Relaxed point defects in NaLi5Ga7AlSb2Te12 (P1)

Each is one defect in a periodic cell, named by the atoms that it adds and removes. Nearby atoms may have rearranged, and its site needn't be the most stable one. Unless it was free, the lattice is the bulk crystal's, which may come from another functional.

Al in place of one Na atom (Al3Ga14Li10NaSb4Te24, charge +2), relaxed in r2SCAN:
56
Lattice="0.035 -7.1296 9.1484 6.8765 -9.4032 -0.005 12.8625 9.395 0.0017" pbc="T T T"
Ga 6.966 -9.309 0.05
Ga 10.005 0.187 0.169
Te 15.88 3.091 0.362
Te 5.861 3.368 0.457
Li 5.936 -1.849 0.586
Li 15.805 -1.85 0.66
Sb 8.94 -7.919 1.215
Sb 11.987 1.581 1.19
Na 2.041 -3.689 1.309
Al 11.813 -3.66 1.301
Te 7.994 -0.406 1.747
Ga 7.785 -5.573 1.84
Te 17.886 -0.44 1.761
Ga 10.805 3.889 2.037
Te 13.785 -2.307 2.525
Li 4.092 -7.44 2.585
Te 4.174 -2.138 2.635
Li 6.867 1.956 2.67
Te 9.812 -4.092 3.016
Te 12.69 5.266 3.221
Ga 12.811 0.117 3.273
Ga 9.869 -9.326 3.369
Te 6.016 -5.812 3.767
Ga 8.957 -1.633 3.843
Te 8.857 3.498 3.764
Ga 18.768 -1.722 3.859
Te 14.839 1.458 4.288
Te 11.732 -7.842 4.539
Ga 14.969 -3.58 4.695
Ga 5.169 -3.482 4.662
Te 7.845 -9.715 5.012
Te 10.885 -0.303 5.007
Li 1.077 -5.513 5.225
Li 10.837 -5.399 5.321
Sb 7.103 -2.06 5.791
Sb 16.857 -2.005 5.753
Li 6.927 -7.268 5.879
Li 9.962 2.17 5.88
Te 3.118 -3.956 6.265
Te 12.957 -4.008 6.338
Al 12.874 -9.086 6.541
Al 15.721 0.378 6.517
Li 8.91 -11.035 7.148
Te 18.874 -5.835 7.083
Te 8.873 -5.809 7.228
Li 11.916 -1.634 7.162
Te 14.774 -7.686 7.644
Te 4.827 -7.606 7.622
Ga 17.823 -3.538 7.769
Ga 8.048 -3.405 7.912
Te 13.773 0.06 8.209
Te 10.901 -9.406 8.377
Ga 3.886 -5.254 8.389
Ga 13.926 -5.305 8.395
Te 6.849 -11.433 8.915
Te 9.927 -2 9.042

Al in place of one Na atom (Al3Ga14Li10NaSb4Te24, charge +1, atomic moments summing to 0.6 μB), relaxed in r2SCAN:
56
Lattice="0.035 -7.1296 9.1484 6.8765 -9.4032 -0.005 12.8625 9.395 0.0017" pbc="T T T"
Ga 7.002 -9.302 0.079
Ga 10.009 0.213 0.173
Te 15.88 3.085 0.354
Te 5.864 3.439 0.473
Li 5.945 -1.852 0.581
Li 15.779 -1.847 0.686
Sb 8.981 -7.893 1.196
Sb 11.997 1.6 1.204
Na 2.044 -3.695 1.308
Al 11.832 -3.614 1.29
Te 7.994 -0.4 1.746
Te 17.892 -0.448 1.763
Ga 7.781 -5.577 1.85
Ga 10.787 3.894 2.027
Te 13.762 -2.288 2.546
Li 4.119 -7.426 2.586
Te 4.181 -2.132 2.627
Li 6.859 1.97 2.657
Te 9.824 -4.079 3.001
Te 12.683 5.266 3.22
Ga 9.859 -9.322 3.336
Ga 12.819 0.131 3.284
Te 6.016 -5.788 3.793
Te 8.87 3.444 3.766
Ga 18.765 -1.72 3.876
Ga 8.948 -1.636 3.851
Te 14.86 1.467 4.292
Te 11.723 -7.832 4.526
Ga 14.974 -3.613 4.67
Ga 5.105 -3.484 4.693
Te 7.863 -9.723 5.007
Te 10.879 -0.309 5.019
Li 13.926 3.867 5.226
Li 10.816 -5.388 5.326
Sb 7.071 -2.056 5.786
Sb 16.848 -2.029 5.752
Li 6.945 -7.277 5.864
Li 9.967 2.158 5.899
Te 3.066 -3.978 6.288
Te 12.95 -4.016 6.328
Al 12.86 -9.078 6.532
Al 15.735 0.337 6.493
Te 18.876 -5.843 7.107
Li 8.901 -11.043 7.159
Te 8.853 -5.778 7.242
Li 11.924 -1.644 7.166
Te 4.86 -7.729 7.554
Te 14.766 -7.696 7.648
Ga 17.832 -3.532 7.768
Ga 8.02 -3.365 7.929
Te 13.782 0.063 8.201
Te 10.88 -9.378 8.364
Ga 3.988 -5.327 8.368
Ga 13.912 -5.31 8.387
Te 6.843 -11.427 8.923
Te 9.926 -1.971 9.032

Al in place of one Li atom (Al3Ga14Li9Na2Sb4Te24, charge +2), relaxed in r2SCAN:
56
Lattice="0.035 -7.1296 9.1484 6.8765 -9.4032 -0.005 12.8625 9.395 0.0017" pbc="T T T"
Ga 6.983 -9.301 0.045
Ga 10.07 0.207 0.01
Te 5.994 3.084 0.43
Te 15.859 3.107 0.39
Li 5.918 -1.868 0.637
Li 15.836 -1.839 0.656
Sb 8.922 -7.872 1.212
Na 11.861 -3.621 1.24
Sb 12.013 1.521 1.206
Na 1.964 -3.712 1.367
Te 17.893 -0.434 1.733
Te 8.029 -0.367 1.771
Ga 10.823 3.82 1.936
Ga 7.745 -5.522 1.998
Te 13.992 -2.159 2.62
Al 6.995 1.929 2.574
Li 16.847 1.9 2.603
Te 4.152 -2.198 2.659
Te 9.639 -4.053 3.126
Ga 9.838 -9.364 3.25
Te 12.596 5.223 3.256
Ga 12.9 0.111 3.355
Te 8.829 3.478 3.736
Te 5.869 -5.875 3.802
Ga 18.753 -1.715 3.831
Ga 8.919 -1.681 3.973
Te 11.875 -7.809 4.326
Te 14.805 1.595 4.404
Ga 5.145 -3.52 4.72
Ga 14.936 -3.437 4.699
Te 7.869 -9.739 4.977
Te 10.875 -0.288 5.021
Li 10.894 -5.342 5.197
Li 1.08 -5.391 5.321
Sb 7.015 -2.009 5.85
Sb 16.905 -2.028 5.792
Li 6.93 -7.286 5.871
Li 9.948 2.138 5.911
Te 12.96 -3.988 6.336
Te 3.174 -3.953 6.424
Al 15.71 0.333 6.518
Al 12.811 -9.016 6.553
Te 8.96 -5.808 7.083
Te 18.844 -5.813 7.107
Li 8.845 -11.036 7.157
Li 11.898 -1.617 7.168
Te 4.85 -7.73 7.626
Te 14.75 -7.672 7.648
Ga 8.067 -3.485 7.845
Ga 17.838 -3.514 7.843
Te 10.731 -9.264 8.12
Te 13.775 0.048 8.238
Ga 3.957 -5.418 8.441
Ga 13.923 -5.282 8.401
Te 6.856 -11.448 9.001
Te 9.886 -2.025 9.019

Al in place of one Li atom (Al3Ga14Li9Na2Sb4Te24, charge +1, atomic moments summing to 0.6 μB), relaxed in r2SCAN:
56
Lattice="0.035 -7.1296 9.1484 6.8765 -9.4032 -0.005 12.8625 9.395 0.0017" pbc="T T T"
Ga 10.093 0.234 -0.001
Ga 7.003 -9.278 0.076
Te 6.047 3.065 0.421
Te 15.843 3.117 0.376
Li 5.902 -1.885 0.632
Li 15.792 -1.801 0.697
Sb 8.937 -7.842 1.224
Na 11.854 -3.649 1.175
Sb 12.035 1.544 1.207
Na 1.937 -3.716 1.404
Te 8.045 -0.421 1.727
Te 17.893 -0.422 1.753
Ga 10.804 3.829 1.91
Ga 7.7 -5.541 2.037
Al 7.031 1.879 2.546
Te 13.937 -2.169 2.625
Li 16.841 1.923 2.606
Te 4.155 -2.206 2.663
Te 9.648 -4.066 3.107
Ga 9.829 -9.373 3.233
Ga 12.875 0.097 3.34
Te 12.563 5.223 3.286
Te 8.832 3.416 3.703
Te 5.83 -5.855 3.863
Ga 18.744 -1.701 3.86
Ga 8.916 -1.703 3.958
Te 11.897 -7.817 4.296
Te 14.79 1.577 4.399
Ga 14.94 -3.476 4.692
Ga 5.102 -3.503 4.767
Te 7.887 -9.745 4.987
Te 10.863 -0.299 5.022
Li 10.896 -5.35 5.174
Li 1.084 -5.4 5.329
Sb 7.015 -2.001 5.847
Sb 16.894 -2.012 5.804
Li 6.953 -7.292 5.874
Li 9.972 2.139 5.892
Te 12.927 -3.99 6.34
Al 12.839 -9 6.524
Te 3.135 -3.938 6.459
Al 15.716 0.327 6.514
Te 8.971 -5.772 7.08
Te 18.844 -5.807 7.127
Li 8.836 -11.022 7.195
Li 11.923 -1.609 7.17
Te 4.876 -7.802 7.586
Te 14.776 -7.665 7.632
Ga 17.835 -3.493 7.841
Ga 8.097 -3.434 7.856
Te 10.752 -9.23 8.082
Te 13.788 0.064 8.252
Ga 3.999 -5.465 8.439
Ga 13.908 -5.288 8.38
Te 6.841 -11.447 9.024
Te 9.911 -1.946 9.012

Te in place of one Sb atom (Al4Ga28Li20Na4Sb7Te49, charge +1), relaxed in r2SCAN:
112
Lattice="9.9045 -7.1336 9.1467 3.8485 -11.6727 -9.1567 12.8625 9.395 0.0017" pbc="T T T"
Ga 4.009 -11.529 -9.104
Sb 5.95 -10.123 -7.945
Na 8.897 -5.969 -7.844
Te 14.868 -2.678 -7.433
Li 13.843 -0.327 -6.551
Li 10.835 -9.744 -6.541
Te 11.016 -4.397 -6.521
Te 6.665 -6.392 -5.966
Te 16.511 -6.422 -5.927
Ga 6.877 -11.555 -5.842
Ga 9.834 -2.15 -5.816
Ga 15.853 -3.962 -5.401
Te 15.712 1.288 -5.367
Te 12.739 -8.123 -5.347
Te 8.782 -10.074 -4.759
Te 11.793 -0.69 -4.774
Ga 8.997 -15.13 -4.459
Ga 11.901 -5.78 -4.5
Ga 2.122 -5.724 -4.454
Te 7.819 -2.576 -4.176
Te 17.701 -2.573 -4.161
Li 7.886 -7.662 -3.873
Li 10.882 1.721 -3.87
Li 17.78 -7.684 -3.849
Sb 10.899 -13.661 -3.344
Sb 4.022 -4.258 -3.334
Te 13.893 -4.28 -3.345
Li 16.769 -0.101 -3.267
Li 13.768 -9.546 -3.243
Te 9.962 -6.196 -2.791
Te 19.84 -6.221 -2.814
Te 12.959 3.172 -2.819
Al 9.7 -11.303 -2.625
Al 12.678 -1.841 -2.61
Li 15.708 -13.288 -1.986
Te 5.951 -8.089 -2.038
Te 15.813 -8.112 -2.041
Li 8.798 -3.861 -1.978
Li 18.712 -3.893 -1.984
Te 8.935 1.301 -2.041
Te 11.675 -9.972 -1.511
Te 21.553 -9.971 -1.514
Te 4.809 -0.561 -1.506
Te 14.682 -0.581 -1.517
Ga 11.832 -15.181 -1.314
Ga 4.951 -5.78 -1.307
Ga 7.936 3.607 -1.306
Ga 14.858 -5.857 -1.181
Te 10.726 -2.207 -0.953
Te 17.613 -11.609 -0.945
Te 20.596 -2.205 -0.943
Te 13.731 7.197 -0.938
Ga 20.72 -7.581 -0.75
Ga 10.825 -7.605 -0.732
Ga 13.834 1.826 -0.748
Te 13.711 -13.73 -0.142
Te 6.82 -4.323 -0.123
Te 16.706 -4.319 -0.134
Te 9.825 5.061 -0.138
Ga 7.011 -9.267 0.072
Ga 16.89 -9.289 0.088
Ga 9.995 0.141 0.073
Te 12.823 -6.285 0.375
Te 22.732 -6.32 0.361
Te 5.987 3.084 0.377
Te 15.851 3.069 0.366
Li 12.838 -11.259 0.643
Li 22.725 -11.268 0.608
Li 5.951 -1.844 0.652
Li 15.827 -1.843 0.659
Sb 8.964 -7.863 1.22
Sb 18.842 -7.863 1.204
Sb 11.969 1.526 1.207
Na 11.879 -3.657 1.324
Na 21.779 -3.695 1.302
Na 14.878 5.685 1.308
Te 14.903 -9.816 1.734
Te 8.03 -0.416 1.742
Te 17.903 -0.423 1.742
Ga 14.67 -14.929 2.008
Ga 7.78 -5.532 2.022
Ga 17.658 -5.549 2.037
Ga 10.781 3.852 1.991
Te 11.024 -11.549 2.639
Li 13.853 -7.473 2.604
Te 4.126 -2.157 2.642
Te 14.015 -2.154 2.647
Li 16.855 1.92 2.61
Te 9.675 -4.137 3.207
Te 19.556 -4.139 3.187
Ga 9.893 -9.294 3.335
Ga 12.883 0.102 3.338
Te 15.727 -5.848 3.782
Te 18.726 3.55 3.791
Ga 15.764 -11.112 3.852
Ga 8.899 -1.707 3.861
Ga 18.771 -1.712 3.861
Te 11.812 -7.807 4.392
Te 14.802 1.589 4.392
Ga 15.016 -3.461 4.707
Te 10.856 -0.31 4.985
Te 20.727 -0.317 4.983
Li 10.917 -5.403 5.29
Sb 16.923 -1.995 5.815
Li 16.791 -7.249 5.883
Li 19.791 2.142 5.887
Te 12.995 -3.95 6.34
Al 12.744 -9.022 6.527
Al 15.733 0.372 6.53
Te 8.964 -5.825 7.111
Li 21.736 -1.621 7.164
Ga 13.879 -5.309 8.406
